Relaxed surfaces of PtGaO4 (Cmmm)

Miller indices refer to the conventional cell with roughly a = 6.4 Å, b = 6.4 Å, c = 3.1 Å. A slab's termination, or an adsorbate's site, needn't be the most stable one. Unless it was free, the lattice is the bulk crystal's, which may come from another functional.

A (010) slab (4 Ga, 16 O and 4 Pt atoms), relaxed in r2SCAN:
24
Lattice="3.0549 0 0 0 6.3294 0 0 0 26.4895" pbc="T T F"
O 1.527 0 7.04
O 0 1.987 8.238
O 0 4.342 8.238
Pt 0 0 8.257
Ga 1.527 3.165 8.509
O 1.527 0 9.52
O 1.527 3.165 10.416
Ga 1.527 0 11.542
O 0 1.209 11.601
O 0 5.12 11.601
Pt 0 3.165 11.664
O 1.527 3.165 12.904
O 1.527 0 13.585
Pt 0 0 14.825
O 0 1.955 14.888
Ga 1.527 3.165 14.948
O 0 4.374 14.888
O 1.527 0 16.073
O 1.527 3.165 16.969
Ga 1.527 0 17.98
Pt 0 3.165 18.232
O 0 1.177 18.251
O 0 5.152 18.251
O 1.527 3.165 19.45

A (111) slab (10 Ga, 40 O and 10 Pt atoms), relaxed in r2SCAN:
60
Lattice="7.028 0 0 1.3278 7.0761 0 0 0 25.9253" pbc="T T F"
O 6.759 1.85 7.124
O 2.143 3.205 7.128
O 3.909 5.388 7.124
O 6.321 6.743 7.127
Pt 1.467 1.647 7.9
Pt 5.645 5.186 7.9
Ga 5.148 1.422 8.047
Ga 2.298 4.96 8.047
O 3.267 1.189 8.609
O 5.01 3.353 8.597
O 7.445 4.727 8.609
O 2.16 6.891 8.597
O 5.448 0.707 9.731
O 0.874 2.039 9.698
O 2.597 4.245 9.731
O 5.052 5.577 9.698
Pt 0.216 0.335 10.436
Ga 3.689 0.412 10.44
Pt 4.394 3.874 10.436
Ga 0.839 3.95 10.44
O 3.701 2.207 11.207
O 6.155 3.514 11.183
O 7.879 5.745 11.207
O 3.305 7.052 11.183
O 6.607 0.937 12.209
O 1.286 3.154 12.185
O 3.757 4.475 12.208
O 5.464 6.692 12.184
Pt 3.044 2.797 12.963
Ga 6.559 2.797 12.963
Ga 3.708 6.336 12.963
Pt 7.222 6.336 12.963
O 2.332 1.12 13.717
O 4.803 2.441 13.741
O 6.51 4.658 13.717
O 1.953 5.979 13.741
O 6.962 2.081 14.742
O 2.388 3.388 14.718
O 4.112 5.619 14.742
O 6.566 6.926 14.718
Ga 5.25 1.645 15.485
Pt 1.695 1.721 15.489
Ga 2.4 5.183 15.485
Pt 5.873 5.259 15.489
O 1.037 0.018 16.227
O 3.492 1.35 16.195
O 5.215 3.556 16.227
O 7.669 4.888 16.194
O 5.672 0.868 17.316
O 1.079 2.242 17.329
O 2.822 4.406 17.316
O 5.257 5.78 17.329
Ga 3.791 0.635 17.878
Ga 0.941 4.172 17.878
Pt 0.444 0.409 18.025
Pt 4.622 3.947 18.025
O 2.18 0.207 18.801
O 3.946 2.39 18.798
O 6.358 3.745 18.801
O 8.124 5.928 18.798

A (120) slab (8 Ga, 32 O and 8 Pt atoms), relaxed in r2SCAN:
48
Lattice="3.0549 0 0 0 14.2389 0 0 0 27.2608" pbc="T T F"
O 1.527 6.495 7.297
O 0 3.981 7.565
Pt 0 5.909 8.366
Ga 1.527 3.44 8.451
O 1.527 1.636 8.801
O 0 7.622 9.295
O 0 13.709 9.341
O 1.527 5.109 9.462
Pt 0 1.152 10.048
Ga 1.527 8.483 10.161
O 1.527 11.894 10.339
O 0 9.61 10.483
O 0 3.099 10.562
O 1.527 0.83 11.245
Pt 0 11.348 11.424
Ga 1.527 4.147 11.481
O 1.527 7.445 11.763
O 0 5.163 11.961
O 0 13.038 12.386
O 1.527 10.72 12.506
Pt 0 6.914 12.907
Ga 1.527 14.061 13.024
O 1.527 3.203 13.196
O 0 0.904 13.528
O 0 8.681 13.725
O 1.527 6.382 14.057
Ga 1.527 9.763 14.229
Pt 0 2.671 14.346
O 1.527 13.103 14.748
O 0 10.785 14.868
O 0 4.422 15.292
O 1.527 2.14 15.49
Ga 1.527 5.438 15.772
Pt 0 12.476 15.83
O 1.527 8.755 16.009
O 0 6.486 16.691
O 0 14.213 16.77
O 1.527 11.93 16.914
Ga 1.527 1.102 17.092
Pt 0 8.433 17.206
O 1.527 4.476 17.791
O 0 10.114 17.913
O 0 1.963 17.958
O 1.527 7.949 18.453
Ga 1.527 6.145 18.802
Pt 0 3.675 18.887
O 0 5.604 19.689
O 1.527 3.089 19.956

A (110) slab (12 Ga, 48 O and 12 Pt atoms), relaxed in r2SCAN:
72
Lattice="6.1097 0 0 0 9.0864 0 0 0 27.8437" pbc="T T F"
O 3.146 3.187 7.843
O 6.018 3.187 7.843
O 3.146 7.73 7.843
O 6.018 7.73 7.843
Ga 1.527 2.465 8.094
Ga 1.527 7.008 8.094
O 1.527 0.693 8.38
O 1.527 5.237 8.38
O 4.582 0.842 8.55
O 4.582 5.386 8.55
Pt 3.109 4.426 9.342
Pt 6.056 4.426 9.342
Pt 3.109 8.969 9.342
Pt 6.056 8.969 9.342
O 1.527 3.326 10.003
O 1.527 7.869 10.003
O 4.582 3.522 10.239
O 4.582 8.065 10.239
O 0.014 1.195 10.798
O 3.041 1.195 10.798
O 0.014 5.738 10.798
O 3.041 5.738 10.798
Ga 1.527 2.069 11.673
Ga 4.582 2.064 11.672
Ga 1.527 6.612 11.673
Ga 4.582 6.607 11.672
O 0.006 2.953 12.469
O 3.049 2.953 12.469
O 0.006 7.496 12.469
O 3.049 7.496 12.469
O 1.527 0.659 13.092
O 4.582 0.654 13.08
O 1.527 5.202 13.092
O 4.582 5.197 13.08
Pt 0 4.275 13.922
Pt 3.055 4.275 13.922
Pt 0 8.818 13.922
Pt 3.055 8.818 13.922
O 4.582 3.347 14.752
O 1.527 3.352 14.764
O 1.527 7.896 14.764
O 4.582 7.89 14.752
O 3.061 1.053 15.375
O 6.103 1.053 15.375
O 3.061 5.596 15.375
O 6.103 5.596 15.375
Ga 1.527 1.942 16.172
Ga 4.582 1.937 16.171
Ga 1.527 6.485 16.172
Ga 4.582 6.48 16.17
O 3.069 2.811 17.046
O 6.096 2.811 17.046
O 3.069 7.354 17.046
O 6.096 7.354 17.046
O 1.527 0.484 17.604
O 1.527 5.027 17.605
O 4.582 0.68 17.84
O 4.582 5.223 17.84
Pt 0.054 4.124 18.502
Pt 3.001 4.124 18.502
Pt 0.054 8.667 18.502
Pt 3.001 8.667 18.502
O 1.527 3.163 19.294
O 1.527 7.707 19.294
O 4.582 3.312 19.464
O 4.582 7.856 19.464
Ga 4.582 1.541 19.75
Ga 4.582 6.084 19.75
O 0.092 0.819 20
O 2.963 0.819 20
O 0.092 5.362 20
O 2.963 5.362 20

A (210) slab (8 Ga, 32 O and 8 Pt atoms), relaxed in r2SCAN:
48
Lattice="3.0549 0 0 0 14.4938 0 0 0 25.272" pbc="T T F"
O 1.527 8.076 6.963
O 0 10.231 7.274
Pt 0 7.042 7.603
O 1.527 5.834 8.004
O 0 3.567 8.065
O 1.527 12.318 8.171
O 0 0.443 8.747
Pt 0 11.164 8.854
Ga 1.527 13.935 9.045
Ga 1.527 4.224 9.153
O 0 7.794 9.363
O 1.527 10.159 9.582
O 1.527 2.544 10.174
O 0 4.788 10.23
Ga 1.527 8.376 10.484
O 0 12.379 10.474
Pt 0 1.373 10.599
O 1.527 0.079 10.897
O 1.527 6.676 11.468
O 0 8.953 11.456
Ga 1.527 12.684 11.842
Pt 0 5.563 12.014
O 0 2.115 12.424
O 1.527 4.454 12.607
O 1.527 10.919 12.646
O 0 13.257 12.825
Pt 0 9.81 13.239
Ga 1.527 2.688 13.409
O 0 6.421 13.797
O 1.527 8.698 13.786
O 1.527 0.8 14.353
Pt 0 13.999 14.651
O 0 2.993 14.776
Ga 1.527 6.997 14.768
O 0 10.583 15.024
O 1.527 12.827 15.074
O 1.527 5.213 15.668
O 0 7.578 15.89
Ga 1.527 11.148 16.098
Ga 1.527 1.436 16.206
Pt 0 4.207 16.396
O 0 0.434 16.504
O 1.527 3.053 17.079
O 1.527 9.538 17.248
O 0 11.805 17.187
Pt 0 8.33 17.649
O 0 5.139 17.977
O 1.527 7.296 18.289

A (221) slab (12 Ga, 48 O and 12 Pt atoms), relaxed in r2SCAN:
72
Lattice="8.7971 0 0 4.2433 7.8629 0 0 0 25.5824" pbc="T T F"
O 1.907 1.688 6.505
O 7.564 6.216 7.024
O 9.962 7.13 8.034
Ga 6.164 6.368 8.121
Pt 2.362 1.75 8.16
O 3.531 3.181 8.231
O 1.057 0.07 8.265
Pt 8.911 5.596 8.291
O 7.826 3.891 8.434
O 5.212 4.998 8.844
O 7.508 1.11 8.924
O 3.646 0.768 9.281
Ga 5.673 0.753 9.28
Ga 3.405 4.743 9.366
O 10.276 4.705 9.371
O 7.542 5.968 9.658
O 1.297 1.946 9.855
Pt 8.899 0.354 10.001
Pt 6.701 4.169 10.008
O 5.641 2.502 10.233
O 12.08 6.539 10.162
O 9.576 7.625 10.804
O 3.147 3.736 10.895
Ga 10.008 3.594 11.003
Ga 7.675 7.589 11.023
O 5.762 7.336 11.054
O 8.094 3.428 11.162
O 5.632 4.564 11.635
O 7.895 0.67 11.679
Pt 4.599 2.922 11.905
Pt 11.071 6.876 11.868
O 9.951 5.264 12.049
O 3.467 1.323 12.086
O 7.482 6.43 12.541
O 9.804 2.507 12.613
Ga 7.906 2.339 12.816
Ga 5.592 6.253 12.752
O 6.015 2.163 13.026
O 3.693 6.086 12.954
O 3.546 3.329 13.519
O 10.03 7.27 13.482
Pt 2.427 1.717 13.7
Pt 8.899 5.671 13.663
O 1.36 0.06 13.888
O 7.865 4.029 13.933
O 5.404 5.165 14.406
Ga 5.822 1.004 14.545
O 7.735 1.257 14.514
Ga 3.49 4.999 14.564
O 10.351 4.857 14.673
O 3.922 0.968 14.764
O 7.857 6.091 15.335
O 1.418 2.054 15.405
Pt 0.355 0.376 15.567
Pt 6.797 4.424 15.56
O 12.201 6.647 15.712
O 5.955 2.625 15.91
Ga 10.092 3.85 16.201
O 3.222 3.888 16.196
Ga 7.825 7.84 16.288
O 9.852 7.825 16.287
O 5.989 7.483 16.644
O 8.286 3.595 16.724
O 5.672 4.702 17.134
O 8.198 0.66 17.303
Pt 4.587 2.997 17.277
O 9.966 5.412 17.337
Ga 7.334 2.225 17.447
Pt 11.136 6.843 17.408
O 3.536 1.463 17.534
O 5.933 2.377 18.544
O 11.591 6.905 19.063

A (201) slab (10 Ga, 40 O and 10 Pt atoms), relaxed in r2SCAN with the first 22 atoms held:
60
Lattice="6.5194 0 0 0 8.7971 0 0 0 25.7261" pbc="T T F"
O 0 3.217 11.506
O 3.26 7.616 11.506
O 1.245 0.75 11.764
Ga 3.26 0.75 11.764
O 5.274 0.75 11.764
Ga 0 5.149 11.764
O 2.014 5.149 11.764
O 4.505 5.149 11.764
O 3.26 2.682 12.022
O 0 7.081 12.022
Pt 0 1.811 12.863
Pt 3.26 6.21 12.863
O 3.26 0.94 13.704
O 0 5.339 13.704
O 1.245 2.872 13.962
Ga 3.26 2.872 13.962
O 5.274 2.872 13.962
Ga 0 7.27 13.962
O 2.014 7.27 13.962
O 4.505 7.27 13.962
O 0 0.405 14.22
O 3.26 4.804 14.22
O 3.26 0.838 7.008
O 0 5.237 7.008
Pt 3.26 1.798 8.46
Pt 0 6.197 8.46
O 0 1.079 9.207
O 3.26 5.477 9.207
O 2.049 3.01 9.456
O 4.47 3.01 9.456
O 1.211 7.408 9.456
O 5.309 7.408 9.456
Ga 0 2.823 9.726
Ga 3.26 7.222 9.726
O 3.26 0.379 9.757
O 0 4.777 9.757
Pt 3.26 4.114 10.621
Pt 0 8.513 10.621
Pt 0 3.937 15.072
Pt 3.26 8.335 15.072
Ga 0 0.569 16.035
O 3.26 3.062 16.003
Ga 3.26 4.968 16.035
O 0 7.461 16.003
O 2.006 0.557 16.305
O 4.514 0.557 16.305
O 1.254 4.955 16.305
O 5.266 4.955 16.305
O 0 2.412 16.377
O 3.26 6.81 16.377
Pt 3.26 1.667 17.438
Pt 0 6.065 17.438
Ga 0 3.03 18.097
Ga 3.26 7.428 18.096
O 1.806 2.504 18.372
O 4.714 2.504 18.372
O 1.454 6.902 18.372
O 5.065 6.902 18.372
O 3.26 0.301 18.782
O 0 4.7 18.782

A (210) slab (8 Ga, 32 O and 8 Pt atoms), relaxed in r2SCAN:
48
Lattice="3.0549 0 0 0 14.4938 0 0 0 28.119" pbc="T T F"
O 1.527 8.427 6.849
O 0 6.015 7.956
Pt 0 8.066 8.007
O 0 9.786 9.062
Ga 1.527 5.725 9.242
O 1.527 7.712 9.185
O 1.527 3.786 9.56
Pt 0 2.786 10.382
Ga 1.527 9.836 10.364
O 0 5.952 10.469
O 0 13.895 10.841
O 1.527 1.644 10.933
O 0 10.561 11.343
O 1.527 8.206 11.548
Ga 1.527 14.414 12.003
O 0 3.568 12.145
Pt 0 7.06 12.074
O 1.527 12.509 12.642
O 1.527 5.965 12.656
O 0 0.407 13.112
Pt 0 11.375 13.182
Ga 1.527 4.062 13.293
O 1.527 10.258 13.742
O 0 8.046 13.765
O 1.527 2.343 14.342
O 0 4.556 14.318
Ga 1.527 8.539 14.79
Pt 0 1.227 14.902
O 0 12.195 14.972
O 1.527 0.093 15.442
O 1.527 6.636 15.426
O 0 9.033 15.938
Pt 0 5.542 16.009
Ga 1.527 12.681 16.081
O 1.527 4.395 16.536
O 0 2.041 16.741
O 1.527 10.958 17.149
O 0 13.2 17.244
O 0 6.649 17.613
Ga 1.527 2.766 17.72
Pt 0 9.816 17.7
O 1.527 8.815 18.523
Ga 1.527 6.877 18.841
O 1.527 4.89 18.898
O 0 2.816 19.022
Pt 0 4.537 20.077
O 0 6.587 20.127
O 1.527 4.177 21.236

A (131) slab (12 Ga, 48 O and 12 Pt atoms), relaxed in r2SCAN:
72
Lattice="7.028 0 0 -3.0445 10.5177 0 0 0 25.5048" pbc="T T F"
O 0.723 8.921 7.063
O 1.998 6.559 7.518
Pt 2.533 8.469 7.698
O 3.193 10.233 7.743
Ga -0.762 8.359 7.99
O 4.432 7.741 8.07
O 1.058 1.57 8.828
O -0.491 6.711 8.772
O 0.702 4.325 9.18
Pt 1.344 6.151 9.304
O -0.899 9.677 9.286
Ga 6.457 0.742 9.38
O 3.463 2.782 9.419
Pt 2.785 1.082 9.451
Ga 4.807 6.322 9.469
O 1.909 8.038 9.476
O 4.58 0.332 9.841
O 3.125 5.537 9.81
O 5.269 4.696 10.424
O 3.721 9.889 10.595
O 6.345 2.181 10.796
Pt 0.016 4.03 10.972
Ga 3.54 4.031 10.997
O 4.841 7.441 10.999
O 0.678 5.855 11.143
Pt -1.514 9.279 11.122
Ga 1.964 9.303 11.084
O 2.202 0.608 11.241
O 1.772 3.39 11.55
O 0.25 8.594 11.585
O 3.944 2.572 12.199
O 2.407 7.79 12.27
O 5.011 0.054 12.557
Pt 5.714 1.891 12.668
O 3.513 5.287 12.682
Ga 0.663 7.047 12.707
Ga 2.187 1.974 12.793
O -0.663 3.734 12.819
Pt 4.164 7.129 12.832
O -2.162 8.966 12.943
O 0.442 1.23 13.23
O -1.094 6.449 13.301
O 2.6 0.427 13.915
O 1.078 5.63 13.95
O 0.647 8.413 14.259
O 2.172 3.165 14.357
Ga -2.159 10.235 14.416
Pt 1.32 10.259 14.378
O 5.036 1.58 14.501
Ga -0.69 4.989 14.503
Pt 2.834 4.99 14.528
O 3.533 6.839 14.704
O 3.112 9.649 14.905
O 4.608 4.325 15.076
O -0.276 3.483 15.69
O -1.73 8.689 15.66
O 0.941 0.983 16.024
Ga 5.071 2.699 16.031
Pt 0.064 7.939 16.049
O -0.614 6.239 16.081
Ga 3.42 8.278 16.12
Pt 1.506 2.87 16.196
O 0.704 9.861 16.214
O 2.148 4.696 16.32
O 3.341 2.309 16.728
O 1.792 7.45 16.672
O 5.446 1.28 17.431
Ga 3.612 0.662 17.51
Pt 0.316 0.552 17.802
O 3.64 9.306 17.757
O 0.851 2.461 17.982
O 2.126 0.1 18.437
